Relaxed crystal structures

MgAu2O6 (P-31m), relaxed in r2SCAN+rVV10:
{"group": "P-31m", "cell": {"a": 5.357, "c": 4.315}, "sites": [["Mg", "1a", 0, 0, 0], ["Au", "2c", "1/3", "2/3", 0], ["O", "6k", 0.3414, 0, 0.2257]]}

LiAuO2 (Immm), relaxed in r2SCAN+rVV10:
{"group": "Immm", "cell": {"a": 2.922, "b": 5.585, "c": 6.091}, "sites": [["Au", "2a", 0, 0, 0], ["Li", "2d", 0.5, 0, 0.5], ["O", "4h", 0, 0.255, 0.5]]}
